Relaxed structures from a DFT study of these cases:
- MoO2Cl2 adsorbed on a full inhibitor layer of aniline (bound by aniline + OH* → C6H6N* + H2O; 4.3 per nm²) on amorphous InGaZnO4 with 6.9 OH per nm²
- the reaction MoO2Cl2 → MoO2Cl* + Cl* at a full inhibitor layer of aniline (bound by aniline + OH* → C6H6N* + H2O; 4.3 per nm²) on amorphous InGaZnO4 with 6.9 OH per nm²
- the reaction [C6H6N]* + MoO2Cl2 → Cl* + [C6H6N]MoO2Cl at a full inhibitor layer of aniline (bound by aniline + OH* → C6H6N* + H2O; 4.3 per nm²) on amorphous InGaZnO4 with 6.9 OH per nm²
- MoO2Cl2 adsorbed on a full inhibitor layer of aniline (bound by aniline + OH* → C6H6N* + H2O; 4.3 per nm²), less one molecule per cell, on amorphous InGaZnO4 with 6.9 OH per nm²
- the reaction [C6H6N]* + MoO2Cl2 → Cl* + [C6H6N]MoO2Cl at a full inhibitor layer of aniline (bound by aniline + OH* → C6H6N* + H2O; 4.3 per nm²), less one molecule per cell, on amorphous InGaZnO4 with 6.9 OH per nm²
- the reaction MoO2Cl2 → MoO2Cl* + Cl* at a full inhibitor layer of aniline (bound by aniline + OH* → C6H6N* + H2O; 4.3 per nm²), less one molecule per cell, on amorphous InGaZnO4 with 6.9 OH per nm²

They can include metastable forms and reference structures, such as a clean host or a free molecule. Learned potentials proposed many of the starting structures, and made any amorphous part.

A slab (C24ClGa12H33In12N4O50Zn12), relaxed in r2SCAN+rVV10 with the first 49 atoms held:
148
Lattice="10.829 0 0 0.3179 10.7511 0 0 0 32.5" pbc="T T F"
H 6.159 1.301 6.038
H 9.985 6.903 6
O 6.706 1.677 6.732
H 1.831 8.44 6.737
O 10.09 6.826 6.95
O 8.868 9.608 7.05
H 6.772 5.285 7.134
O 2.513 8.651 7.381
H 3.297 10.146 7.561
Zn 3.717 7.121 7.902
Zn 6.086 3.032 8.03
O 6.423 4.947 7.963
O 2.601 5.678 8.016
In 7.698 0.346 8.124
Zn 0.766 6.134 8.088
Ga 9.493 8.29 8.071
O 3.888 10.652 8.162
O 5.386 7.717 8.442
O 4.489 2.702 9.114
O 0.259 7.92 9.051
O 1.716 3.176 9.243
Zn 1.709 9.127 9.236
Ga 4.83 9.322 9.173
O 7.258 2.042 9.269
In 2.622 1.39 9.402
H 9.552 5.044 9.396
O 10.501 5.272 9.447
O 6.345 10.305 9.376
O 8.415 7.617 9.45
In 3.377 4.463 9.578
In 6.727 6.307 9.645
O 9.246 10.389 9.787
O 0.994 0.127 9.881
O 3.435 8.629 10.243
In 5.629 1.426 10.6
O 8.09 4.944 10.619
O 4.987 5.459 10.582
Ga 10.218 0.599 10.681
O 9.913 2.411 10.734
Zn 8.079 2.971 10.749
In 10.23 7.105 10.838
In 7.68 9.351 10.783
In 0.573 3.853 10.89
O 3.678 0.929 11.12
O 2.184 5.177 11.183
Zn 4.381 7.154 11.381
O 6.287 7.765 11.385
O 6.467 2.804 11.964
Zn 2.419 8.977 11.968
O 0.566 8.527 11.812
O 6.567 0.075 11.981
O 1.526 2.376 12.245
O 10.416 5.535 12.203
Zn 5.677 4.581 12.292
Ga 8.693 4.983 12.434
O 8.765 8.309 12.448
O 10.004 0.335 12.554
Ga 2.917 1.244 12.849
O 3.299 7.348 12.911
Ga 7.109 7.548 13.076
Ga 10.286 9.318 13.071
O 8.927 3.304 13.187
O 7.183 5.719 13.199
In 2.28 5.421 13.265
O 3.054 10.17 13.259
In 6.52 1.308 13.587
In 10.747 2.159 13.604
O 4.247 4.648 13.639
O 4.413 1.721 13.918
O 6.018 8.456 14.221
Zn 4.104 8.595 14.165
O 1.027 4.035 14.6
H 1.011 7.504 14.623
O 1.507 1.283 14.717
O 1.287 6.572 14.746
O 11.082 9.145 14.703
Ga 4.714 3.335 14.805
Zn 1.9 10.159 14.92
O 7.421 0.056 15.012
O 6.583 3.004 14.976
Ga 8.361 3.469 14.974
O 9.099 5.086 15.377
O 9.573 2.177 15.512
Ga 6.949 9.254 15.614
Ga 0.183 5.381 15.716
O 8.343 8.066 15.657
O 3.253 9.106 15.844
H 3.627 5.915 15.895
Zn 8.827 0.593 16.2
In 1.61 2.65 16.273
Zn 10.241 8.612 16.372
H 3.98 9.5 16.366
N 3.804 3.285 16.496
Ga 8.546 6.452 16.504
H 6.247 1.262 16.626
O 10.337 6.761 16.899
H 4.185 2.483 17.005
C 3.548 5.691 16.955
N 5.848 9.475 17.123
O 0.603 4.26 17.218
H 2.106 0.264 17.301
C 3.709 4.386 17.41
H 3.089 7.704 17.461
N 10.073 10.222 17.489
H 5.669 8.588 17.587
H 10.959 10.745 17.557
C 6.079 1.042 17.673
N 1.616 1.068 17.683
Cl 6.953 5.869 17.821
H 0.996 4.753 17.949
C 3.259 6.71 17.855
C 6.007 10.498 18.061
H 6.516 3.048 18.282
C 6.214 2.059 18.613
H 9.371 7.918 18.692
C 3.622 4.121 18.778
C 9.569 10.056 18.83
C 1.604 0.991 19.069
H 3.725 3.104 19.136
H 2.508 9.673 19.11
C 3.166 6.447 19.217
H 9.395 1.393 19.298
C 9.241 8.794 19.318
H 0.955 3.014 19.395
C 5.729 10.279 19.417
C 9.148 0.407 19.676
C 3.363 5.149 19.675
H 5.424 9.288 19.739
C 2.233 10.533 19.716
C 1.228 2.079 19.87
H 2.93 7.245 19.911
C 5.934 1.825 19.953
C 5.52 0.555 20.339
C 8.832 8.635 20.638
H 6.028 2.622 20.681
H 3.29 4.919 20.732
C 8.769 0.241 20.998
H 8.59 7.643 21
C 2.178 10.425 21.095
C 1.185 1.964 21.252
H 5.285 0.355 21.378
C 8.766 9.73 21.486
H 8.718 1.106 21.647
H 2.412 9.475 21.564
H 0.89 2.825 21.843
C 1.502 0.765 21.881
H 8.465 9.605 22.519
H 1.456 0.677 22.959

A slab (C24Cl2Ga12H34In12MoN4O53Zn12), relaxed in r2SCAN+rVV10 with the first 49 atoms held:
154
Lattice="10.829 0 0 0.3179 10.7511 0 0 0 30" pbc="T T F"
H 6.159 1.301 6.038
H 9.985 6.903 6
O 6.706 1.677 6.732
H 1.831 8.44 6.737
O 10.09 6.826 6.95
O 8.868 9.608 7.05
H 6.772 5.285 7.134
O 2.513 8.651 7.381
H 3.297 10.146 7.561
Zn 3.717 7.121 7.902
Zn 6.086 3.032 8.03
O 6.423 4.947 7.963
O 2.601 5.678 8.016
In 7.698 0.346 8.124
Zn 0.766 6.134 8.088
Ga 9.493 8.29 8.071
O 3.888 10.652 8.162
O 5.386 7.717 8.442
O 4.489 2.702 9.114
O 0.259 7.92 9.051
O 1.716 3.176 9.243
Zn 1.709 9.127 9.236
Ga 4.83 9.322 9.173
O 7.258 2.042 9.269
In 2.622 1.39 9.402
H 9.552 5.044 9.396
O 10.501 5.272 9.447
O 6.345 10.305 9.376
O 8.415 7.617 9.45
In 3.377 4.463 9.578
In 6.727 6.307 9.645
O 9.246 10.389 9.787
O 0.994 0.127 9.881
O 3.435 8.629 10.243
In 5.629 1.426 10.6
O 8.09 4.944 10.619
O 4.987 5.459 10.582
Ga 10.218 0.599 10.681
O 9.913 2.411 10.734
Zn 8.079 2.971 10.749
In 10.23 7.105 10.838
In 7.68 9.351 10.783
In 0.573 3.853 10.89
O 3.678 0.929 11.12
O 2.184 5.177 11.183
Zn 4.381 7.154 11.381
O 6.287 7.765 11.385
O 6.467 2.804 11.964
Zn 2.419 8.977 11.968
O 0.56 8.537 11.803
O 6.557 0.074 11.973
O 10.423 5.538 12.2
O 1.503 2.37 12.294
Zn 5.682 4.583 12.29
Ga 8.7 4.987 12.432
O 8.759 8.304 12.447
O 9.998 0.335 12.555
Ga 2.922 1.253 12.829
O 3.306 7.368 12.915
Ga 7.106 7.539 13.079
Ga 10.275 9.318 13.072
O 8.937 3.325 13.207
O 7.185 5.712 13.197
In 2.266 5.441 13.264
O 3.015 10.195 13.257
In 6.55 1.304 13.583
O 4.234 4.642 13.625
In 10.709 2.132 13.658
O 4.412 1.713 13.913
O 6.01 8.44 14.225
Zn 4.102 8.626 14.168
O 1.033 4.075 14.609
H 1.006 7.528 14.63
O 11.084 9.103 14.689
O 1.449 1.281 14.813
Ga 4.738 3.332 14.777
O 1.312 6.601 14.756
O 7.467 0.012 14.938
Zn 1.865 10.148 14.906
O 6.592 3.024 14.95
Ga 8.372 3.517 14.998
O 9.5 2.171 15.542
O 9.114 5.111 15.465
Ga 6.972 9.249 15.586
O 8.315 8.017 15.715
Ga 0.205 5.438 15.76
O 3.289 9.203 15.84
H 3.483 5.871 15.854
In 1.734 2.747 16.21
Zn 8.559 0.738 16.395
Zn 10.201 8.649 16.375
H 3.974 9.656 16.363
N 3.89 3.287 16.518
H 6.281 1.413 16.554
Ga 8.573 6.452 16.665
C 3.723 5.713 16.9
O 10.388 6.807 16.928
H 4.277 2.484 17.02
N 5.96 9.64 17.139
H 10.643 0.121 17.235
O 0.741 4.275 17.208
H 1.953 0.298 17.283
C 4.005 4.44 17.381
H 3.415 7.763 17.391
N 10.116 10.321 17.402
C 6.53 1.121 17.568
H 5.674 8.805 17.644
O 1.658 1.138 17.664
C 3.699 6.794 17.776
N 7.425 5.947 18.024
C 6.465 10.588 18.027
H 7.165 3.111 18.098
H 0.967 4.608 18.084
H 6.529 6.412 18.101
H 9.52 4.378 18.419
C 6.94 2.115 18.471
C 4.318 4.267 18.727
C 9.985 10.257 18.827
H 9.5 8.161 18.893
H 10.121 1.591 19.093
H 4.557 3.283 19.1
C 3.98 6.616 19.126
O 3.924 1.356 19.246
Cl 2.304 9.549 19.228
C 9.078 4.755 19.337
C 7.954 5.589 19.266
C 6.559 10.338 19.402
C 9.664 9.067 19.469
C 9.928 0.646 19.591
C 4.297 5.348 19.594
Mo 2.315 1.125 19.675
O 1.592 2.668 19.695
C 6.998 1.85 19.827
H 3.923 7.46 19.803
H 6.28 9.359 19.78
C 6.633 0.582 20.28
H 6.538 6.705 20.436
H 7.321 2.617 20.52
C 7.39 6.037 20.469
H 10.504 3.762 20.577
C 9.623 4.393 20.56
H 4.522 5.184 20.64
C 9.629 9.008 20.858
C 9.904 0.581 20.978
H 6.668 0.361 21.34
H 9.396 8.064 21.337
H 10.11 1.473 21.557
C 9.918 10.134 21.617
C 9.042 4.825 21.75
C 7.919 5.643 21.691
Cl 2.436 0.679 21.921
H 7.458 6 22.605
H 9.463 4.535 22.704
H 9.911 10.081 22.699

A slab (C24Cl2Ga12H34In12MoN4O53Zn12), relaxed in r2SCAN+rVV10 with the first 49 atoms held:
154
Lattice="10.829 0 0 0.3179 10.7511 0 0 0 30" pbc="T T F"
H 6.159 1.301 6.038
H 9.985 6.903 6
O 6.706 1.677 6.732
H 1.831 8.44 6.737
O 10.09 6.826 6.95
O 8.868 9.608 7.05
H 6.772 5.285 7.134
O 2.513 8.651 7.381
H 3.297 10.146 7.561
Zn 3.717 7.121 7.902
Zn 6.086 3.032 8.03
O 6.423 4.947 7.963
O 2.601 5.678 8.016
In 7.698 0.346 8.124
Zn 0.766 6.134 8.088
Ga 9.493 8.29 8.071
O 3.888 10.652 8.162
O 5.386 7.717 8.442
O 4.489 2.702 9.114
O 0.259 7.92 9.051
O 1.716 3.176 9.243
Zn 1.709 9.127 9.236
Ga 4.83 9.322 9.173
O 7.258 2.042 9.269
In 2.622 1.39 9.402
H 9.552 5.044 9.396
O 10.501 5.272 9.447
O 6.345 10.305 9.376
O 8.415 7.617 9.45
In 3.377 4.463 9.578
In 6.727 6.307 9.645
O 9.246 10.389 9.787
O 0.994 0.127 9.881
O 3.435 8.629 10.243
In 5.629 1.426 10.6
O 8.09 4.944 10.619
O 4.987 5.459 10.582
Ga 10.218 0.599 10.681
O 9.913 2.411 10.734
Zn 8.079 2.971 10.749
In 10.23 7.105 10.838
In 7.68 9.351 10.783
In 0.573 3.853 10.89
O 3.678 0.929 11.12
O 2.184 5.177 11.183
Zn 4.381 7.154 11.381
O 6.287 7.765 11.385
O 6.467 2.804 11.964
Zn 2.419 8.977 11.968
O 0.552 8.513 11.905
O 6.559 0.064 11.979
O 1.526 2.325 12.109
O 10.412 5.541 12.2
Zn 5.671 4.57 12.287
Ga 8.691 4.991 12.419
O 9.953 0.326 12.52
O 8.757 8.306 12.481
Ga 2.902 1.189 12.866
O 3.296 7.313 12.899
Ga 7.109 7.515 13.052
Ga 10.271 9.335 13.144
O 8.933 3.336 13.194
O 7.189 5.696 13.212
In 2.3 5.441 13.263
O 3.107 10.096 13.318
In 10.739 2.141 13.452
In 6.555 1.28 13.596
O 4.272 4.638 13.663
O 4.453 1.698 13.885
Zn 4.152 8.614 14.118
O 6.048 8.352 14.262
O 1.587 1.27 14.445
O 1.062 4.024 14.446
Ga 4.773 3.29 14.779
O 1.136 6.597 14.759
O 10.766 9.585 14.897
O 7.523 0 14.955
O 6.647 2.979 14.994
Ga 8.431 3.448 14.992
H 1.672 7.325 15.161
Zn 1.861 10.231 15.173
O 9.706 2.161 15.419
O 9.161 5.103 15.486
Ga 0.222 5.246 15.647
O 2.809 8.552 15.571
Ga 6.967 9.271 15.593
Zn 9.128 0.425 15.937
In 1.709 2.538 16.047
H 4.639 5.708 15.981
O 8.292 8.019 15.979
N 3.814 3.169 16.453
H 2.846 8.297 16.502
Zn 10.22 8.58 16.493
H 4.758 9.051 16.601
N 5.486 9.75 16.633
Ga 8.502 6.361 16.728
H 4.215 2.348 16.928
O 1.535 0.654 17.007
O 0.783 4.118 17.028
C 4.307 5.524 17.001
H 6.473 1.285 17.126
O 10.329 6.706 17.266
C 3.862 4.266 17.384
H 9.009 3.606 17.522
N 9.999 10.265 17.576
H 2.175 0.427 17.697
H 4.766 7.507 17.666
C 5.32 10.576 17.729
H 10.951 10.621 17.694
C 5.759 0.997 17.893
C 4.366 6.54 17.948
H 0.656 4.307 17.982
N 7.339 5.659 17.952
H 7.505 9.461 18.122
Cl 1.539 8.362 18.293
H 6.698 6.326 18.357
C 8.578 3.646 18.517
H 3.807 9.343 18.641
C 3.437 4.055 18.696
C 4.394 10.249 18.734
C 7.711 4.684 18.871
C 9.422 10.081 18.852
C 5.639 1.754 19.05
H 3.062 3.079 18.982
C 8.104 9.653 19.002
H 9.654 1.915 19.143
H 6.245 2.641 19.161
C 3.979 6.324 19.262
Mo 10.84 6.735 19.281
C 8.963 2.692 19.446
O 0.309 5.064 19.38
C 3.501 5.073 19.632
O 9.265 6.996 19.797
C 3.95 0.274 19.88
H 0.393 10.59 19.915
H 4.02 7.129 19.985
C 10.188 10.271 20.009
C 4.748 1.397 20.057
C 7.232 4.724 20.19
H 6.524 9.124 20.337
C 7.557 9.444 20.257
H 6.583 5.54 20.488
H 3.158 4.897 20.644
H 3.558 10.724 20.644
C 8.483 2.733 20.747
H 4.677 1.997 20.956
C 7.614 3.76 21.108
Cl 1.108 7.35 21.236
C 9.643 10.045 21.265
C 8.322 9.635 21.4
H 8.779 1.978 21.463
H 7.237 3.818 22.123
H 10.263 10.184 22.143
H 7.898 9.462 22.381

A slab (C24Ga12H34In12N4O51Zn12), relaxed in r2SCAN+rVV10 with the first 49 atoms held:
149
Lattice="10.829 0 0 0.3179 10.7511 0 0 0 30" pbc="T T F"
H 6.159 1.301 6.038
H 9.985 6.903 6
O 6.706 1.677 6.732
H 1.831 8.44 6.737
O 10.09 6.826 6.95
O 8.868 9.608 7.05
H 6.772 5.285 7.134
O 2.513 8.651 7.381
H 3.297 10.146 7.561
Zn 3.717 7.121 7.902
Zn 6.086 3.032 8.03
O 6.423 4.947 7.963
O 2.601 5.678 8.016
In 7.698 0.346 8.124
Zn 0.766 6.134 8.088
Ga 9.493 8.29 8.071
O 3.888 10.652 8.162
O 5.386 7.717 8.442
O 4.489 2.702 9.114
O 0.259 7.92 9.051
O 1.716 3.176 9.243
Zn 1.709 9.127 9.236
Ga 4.83 9.322 9.173
O 7.258 2.042 9.269
In 2.622 1.39 9.402
H 9.552 5.044 9.396
O 10.501 5.272 9.447
O 6.345 10.305 9.376
O 8.415 7.617 9.45
In 3.377 4.463 9.578
In 6.727 6.307 9.645
O 9.246 10.389 9.787
O 0.994 0.127 9.881
O 3.435 8.629 10.243
In 5.629 1.426 10.6
O 8.09 4.944 10.619
O 4.987 5.459 10.582
Ga 10.218 0.599 10.681
O 9.913 2.411 10.734
Zn 8.079 2.971 10.749
In 10.23 7.105 10.838
In 7.68 9.351 10.783
In 0.573 3.853 10.89
O 3.678 0.929 11.12
O 2.184 5.177 11.183
Zn 4.381 7.154 11.381
O 6.287 7.765 11.385
O 6.467 2.804 11.964
Zn 2.419 8.977 11.968
O 0.554 8.524 11.881
O 6.562 0.066 11.98
O 1.54 2.352 12.123
O 10.399 5.53 12.197
Zn 5.673 4.571 12.293
Ga 8.681 4.976 12.437
O 9.957 0.342 12.516
O 8.756 8.313 12.479
Ga 2.909 1.202 12.872
O 3.312 7.32 12.901
Ga 7.103 7.528 13.063
Ga 10.273 9.345 13.113
O 8.913 3.304 13.199
O 7.174 5.707 13.201
In 2.318 5.415 13.256
O 3.078 10.103 13.337
In 10.743 2.16 13.455
In 6.576 1.285 13.593
O 4.277 4.616 13.683
O 4.463 1.68 13.895
Zn 4.131 8.614 14.121
O 6.028 8.399 14.249
O 1.608 1.318 14.457
O 1.016 4.052 14.498
O 1.225 6.596 14.658
Ga 4.777 3.265 14.799
O 10.803 9.617 14.848
O 7.537 0.021 14.974
O 6.643 2.952 15.015
Ga 8.437 3.402 15.018
H 1.714 7.35 15.05
Zn 1.878 10.278 15.149
O 9.737 2.129 15.439
O 9.105 5.045 15.47
O 2.812 8.61 15.647
Ga 6.971 9.286 15.588
Ga 0.197 5.364 15.671
Zn 9.211 0.35 15.886
O 8.285 8.041 15.902
H 4.617 5.725 16.04
In 1.638 2.606 16.058
Zn 10.268 8.521 16.395
N 3.806 3.176 16.48
H 2.882 8.281 16.549
H 4.74 9.111 16.6
Ga 8.591 6.394 16.685
N 5.545 9.707 16.725
O 10.432 6.705 16.91
O 1.588 0.711 17.035
H 4.171 2.35 16.967
C 4.21 5.546 17.032
O 0.697 4.155 17.111
H 6.67 1.136 17.22
C 3.799 4.272 17.405
N 10.19 10.165 17.514
H 11.121 10.588 17.579
H 2.297 0.531 17.669
H 4.523 7.561 17.685
C 5.392 10.559 17.792
H 0.977 4.544 17.947
C 5.914 0.922 17.971
H 9.272 4 17.963
N 7.409 5.91 18.006
C 4.122 6.59 17.951
H 6.69 6.576 18.246
H 7.824 9.111 18.207
H 3.721 9.488 18.649
C 3.304 4.065 18.697
C 9.649 10.068 18.813
C 4.387 10.341 18.757
C 8.697 4.054 18.883
H 2.999 3.066 18.992
C 7.692 5.024 19.027
C 8.399 9.489 19.044
C 5.8 1.728 19.093
H 6.471 2.569 19.21
C 3.605 6.392 19.223
C 3.195 5.115 19.594
H 0.214 0.214 19.75
H 9.758 2.426 19.767
C 3.963 0.405 19.88
C 8.985 3.172 19.913
H 3.542 7.216 19.923
C 10.383 10.522 19.916
C 4.837 1.468 20.066
C 6.983 5.059 20.239
C 7.888 9.391 20.33
H 6.203 5.802 20.37
H 6.907 8.952 20.478
H 3.195 0.191 20.617
H 2.801 4.933 20.586
H 4.771 2.098 20.944
C 8.281 3.216 21.112
C 9.87 10.418 21.201
C 7.277 4.168 21.26
C 8.616 9.856 21.419
H 8.5 2.512 21.904
H 10.137 0.031 22.038
H 6.714 4.222 22.186
H 8.215 9.781 22.421

A slab (C24Cl2Ga12H34In12MoN4O53Zn12), relaxed in r2SCAN+rVV10 with the first 49 atoms held:
154
Lattice="10.829 0 0 0.3179 10.7511 0 0 0 30" pbc="T T F"
H 6.159 1.301 6.038
H 9.985 6.903 6
O 6.706 1.677 6.732
H 1.831 8.44 6.737
O 10.09 6.826 6.95
O 8.868 9.608 7.05
H 6.772 5.285 7.134
O 2.513 8.651 7.381
H 3.297 10.146 7.561
Zn 3.717 7.121 7.902
Zn 6.086 3.032 8.03
O 6.423 4.947 7.963
O 2.601 5.678 8.016
In 7.698 0.346 8.124
Zn 0.766 6.134 8.088
Ga 9.493 8.29 8.071
O 3.888 10.652 8.162
O 5.386 7.717 8.442
O 4.489 2.702 9.114
O 0.259 7.92 9.051
O 1.716 3.176 9.243
Zn 1.709 9.127 9.236
Ga 4.83 9.322 9.173
O 7.258 2.042 9.269
In 2.622 1.39 9.402
H 9.552 5.044 9.396
O 10.501 5.272 9.447
O 6.345 10.305 9.376
O 8.415 7.617 9.45
In 3.377 4.463 9.578
In 6.727 6.307 9.645
O 9.246 10.389 9.787
O 0.994 0.127 9.881
O 3.435 8.629 10.243
In 5.629 1.426 10.6
O 8.09 4.944 10.619
O 4.987 5.459 10.582
Ga 10.218 0.599 10.681
O 9.913 2.411 10.734
Zn 8.079 2.971 10.749
In 10.23 7.105 10.838
In 7.68 9.351 10.783
In 0.573 3.853 10.89
O 3.678 0.929 11.12
O 2.184 5.177 11.183
Zn 4.381 7.154 11.381
O 6.287 7.765 11.385
O 6.467 2.804 11.964
Zn 2.419 8.977 11.968
O 6.565 0.084 11.944
O 0.563 8.508 11.898
O 1.554 2.366 12.188
O 10.36 5.556 12.217
Zn 5.708 4.599 12.263
Ga 8.641 4.976 12.443
O 8.766 8.312 12.385
O 10.032 0.342 12.517
Ga 2.942 1.249 12.856
O 3.348 7.351 12.949
Ga 10.197 9.335 13.082
O 8.954 3.295 13.177
O 7.136 5.716 13.187
In 2.393 5.432 13.259
Ga 7.163 7.574 13.251
O 3.052 10.142 13.306
In 6.639 1.284 13.549
In 10.778 2.134 13.519
O 4.3 4.581 13.642
H 0.234 6.519 13.578
O 4.476 1.641 13.942
Zn 4.115 8.68 14.16
O 5.972 8.681 14.234
O 0.894 6.634 14.299
O 1.182 4.068 14.541
O 1.66 1.319 14.605
Ga 4.841 3.276 14.783
O 10.738 9.583 14.802
Zn 1.728 10.206 14.781
O 8.016 10.738 14.771
O 6.688 2.963 14.941
Ga 8.483 3.367 15.003
O 8.131 7.72 15.061
H 4.104 0.675 15.443
O 9.775 2.117 15.44
O 9.191 4.984 15.42
Ga 7.181 9.282 15.542
Ga 0.236 5.374 15.611
H 4.726 5.649 15.886
Zn 9.2 0.337 15.961
In 1.78 2.713 16.117
Cl 2.622 8.553 16.149
O 4.23 0.072 16.209
Ga 8.615 6.509 16.348
H 7.001 1.342 16.458
N 3.946 3.163 16.479
Zn 10.827 8.556 16.518
O 10.425 6.778 16.748
C 4.388 5.521 16.914
H 4.299 2.341 16.976
O 0.828 4.303 17.128
H 0.272 0.022 17.308
C 3.99 4.278 17.376
H 4.715 7.566 17.428
N 7.423 9.558 17.369
N 10.549 10.246 17.425
O 1.829 1.093 17.48
C 7.056 1.25 17.532
H 7.063 3.381 17.82
N 7.555 6.27 17.834
C 4.376 6.604 17.777
H 6.607 6.614 17.849
H 1.232 4.757 17.878
H 7.316 8.739 17.956
Mo 3.951 10.577 18.031
C 7.328 10.729 18.119
H 1.403 1.251 18.335
C 7.04 2.408 18.308
H 9.693 4.768 18.356
O 4.983 9.297 18.436
C 3.571 4.127 18.701
C 10.258 10.309 18.819
O 4.235 1.149 18.878
H 10.152 1.697 18.922
H 9.925 8.194 19.025
H 3.296 3.144 19.063
C 8.019 5.902 19.094
C 3.947 6.475 19.089
C 9.169 5.116 19.238
C 10.029 0.777 19.491
C 3.545 5.226 19.548
C 9.987 9.15 19.54
Cl 2.355 9.739 19.519
C 7.202 10.67 19.516
C 6.951 2.332 19.688
H 3.931 7.343 19.735
H 7.133 9.701 19.995
H 6.449 6.914 20.162
C 6.848 1.073 20.277
H 6.94 3.233 20.29
C 7.337 6.298 20.255
C 9.629 4.759 20.496
H 10.525 4.15 20.577
H 3.22 5.1 20.574
C 9.914 0.822 20.873
C 9.857 9.199 20.921
H 6.745 0.987 21.352
H 9.981 1.775 21.384
C 7.793 5.914 21.509
H 9.66 8.283 21.466
C 8.946 5.147 21.644
C 9.998 10.407 21.594
H 7.245 6.231 22.389
H 9.302 4.858 22.625
H 9.911 10.443 22.673

A slab (C24Cl2Ga12H34In12MoN4O53Zn12), relaxed in r2SCAN+rVV10 with the first 49 atoms held:
154
Lattice="10.829 0 0 0.3179 10.7511 0 0 0 30" pbc="T T F"
H 6.159 1.301 6.038
H 9.985 6.903 6
O 6.706 1.677 6.732
H 1.831 8.44 6.737
O 10.09 6.826 6.95
O 8.868 9.608 7.05
H 6.772 5.285 7.134
O 2.513 8.651 7.381
H 3.297 10.146 7.561
Zn 3.717 7.121 7.902
Zn 6.086 3.032 8.03
O 6.423 4.947 7.963
O 2.601 5.678 8.016
In 7.698 0.346 8.124
Zn 0.766 6.134 8.088
Ga 9.493 8.29 8.071
O 3.888 10.652 8.162
O 5.386 7.717 8.442
O 4.489 2.702 9.114
O 0.259 7.92 9.051
O 1.716 3.176 9.243
Zn 1.709 9.127 9.236
Ga 4.83 9.322 9.173
O 7.258 2.042 9.269
In 2.622 1.39 9.402
H 9.552 5.044 9.396
O 10.501 5.272 9.447
O 6.345 10.305 9.376
O 8.415 7.617 9.45
In 3.377 4.463 9.578
In 6.727 6.307 9.645
O 9.246 10.389 9.787
O 0.994 0.127 9.881
O 3.435 8.629 10.243
In 5.629 1.426 10.6
O 8.09 4.944 10.619
O 4.987 5.459 10.582
Ga 10.218 0.599 10.681
O 9.913 2.411 10.734
Zn 8.079 2.971 10.749
In 10.23 7.105 10.838
In 7.68 9.351 10.783
In 0.573 3.853 10.89
O 3.678 0.929 11.12
O 2.184 5.177 11.183
Zn 4.381 7.154 11.381
O 6.287 7.765 11.385
O 6.467 2.804 11.964
Zn 2.419 8.977 11.968
O 0.578 8.491 11.895
O 6.544 0.075 11.961
O 1.543 2.381 12.2
O 10.36 5.528 12.207
Zn 5.699 4.598 12.27
O 8.79 8.294 12.329
Ga 8.648 4.939 12.446
O 10.029 0.316 12.509
Ga 2.942 1.28 12.857
O 3.371 7.393 12.967
Ga 10.205 9.305 13.073
O 8.941 3.246 13.172
O 7.15 5.687 13.186
Ga 7.191 7.54 13.199
In 2.402 5.479 13.271
O 3.048 10.172 13.276
In 10.763 2.09 13.51
In 6.629 1.297 13.556
H 10.997 6.429 13.582
O 4.324 4.638 13.684
O 4.462 1.703 13.97
Zn 4.191 8.801 14.132
O 6.035 8.621 14.214
O 0.823 6.604 14.297
O 1.638 1.309 14.601
O 1.306 4.093 14.618
O 7.715 0.011 14.776
Ga 4.851 3.345 14.838
O 10.737 9.574 14.791
Zn 1.732 10.189 14.754
O 8.265 7.726 14.937
O 6.686 2.942 14.988
Ga 8.483 3.326 15.007
H 4.169 0.59 15.261
O 9.212 4.948 15.342
O 9.787 2.095 15.441
Ga 7.266 9.241 15.476
Ga 0.243 5.312 15.645
O 4.46 10.523 15.823
Zn 9.248 0.309 15.978
In 1.803 2.661 16.146
Cl 2.521 8.409 16.063
Ga 8.584 6.465 16.229
H 3.495 5.793 16.367
H 7.129 1.256 16.547
Zn 10.793 8.484 16.467
N 3.987 3.148 16.555
O 10.37 6.709 16.771
H 4.372 2.288 16.956
O 0.673 4.134 17.179
H 6.355 6.635 17.349
N 7.544 9.415 17.316
H 0.662 10.689 17.292
O 1.977 0.932 17.384
C 3.52 5.416 17.387
N 10.612 10.176 17.418
N 7.253 6.184 17.484
C 7.184 1.095 17.615
C 3.87 4.092 17.633
Mo 4.016 10.173 17.694
H 1.083 4.603 17.918
H 7.351 8.576 17.85
O 4.969 8.779 17.885
H 7.181 3.2 18.032
C 7.44 10.539 18.127
H 1.696 1.069 18.3
H 2.866 7.259 18.269
O 4.51 0.651 18.499
C 7.152 2.201 18.461
H 9.371 4.896 18.457
C 3.165 6.24 18.451
C 7.544 5.981 18.834
C 10.366 10.195 18.821
H 10.317 1.569 18.991
C 3.942 3.631 18.951
H 10.012 8.076 18.966
H 4.25 2.613 19.144
C 8.704 5.29 19.217
Cl 2.545 9.546 19.405
C 10.173 0.637 19.532
C 10.102 9.013 19.51
C 7.29 10.392 19.515
H 5.788 6.991 19.554
C 7.035 2.04 19.832
C 3.187 5.772 19.758
C 6.686 6.452 19.837
H 7.209 9.393 19.929
C 3.605 4.471 20.003
C 6.925 0.747 20.344
H 7.015 2.904 20.485
C 8.993 5.088 20.557
H 2.902 6.433 20.567
H 9.894 4.546 20.826
C 10.083 0.636 20.916
C 9.995 9.019 20.894
H 3.67 4.094 21.017
C 6.981 6.232 21.176
H 6.808 0.596 21.411
H 9.791 8.088 21.411
H 10.184 1.569 21.459
C 8.137 5.556 21.551
C 10.159 10.203 21.604
H 6.3 6.605 21.933
H 8.365 5.39 22.597
H 10.088 10.205 22.685
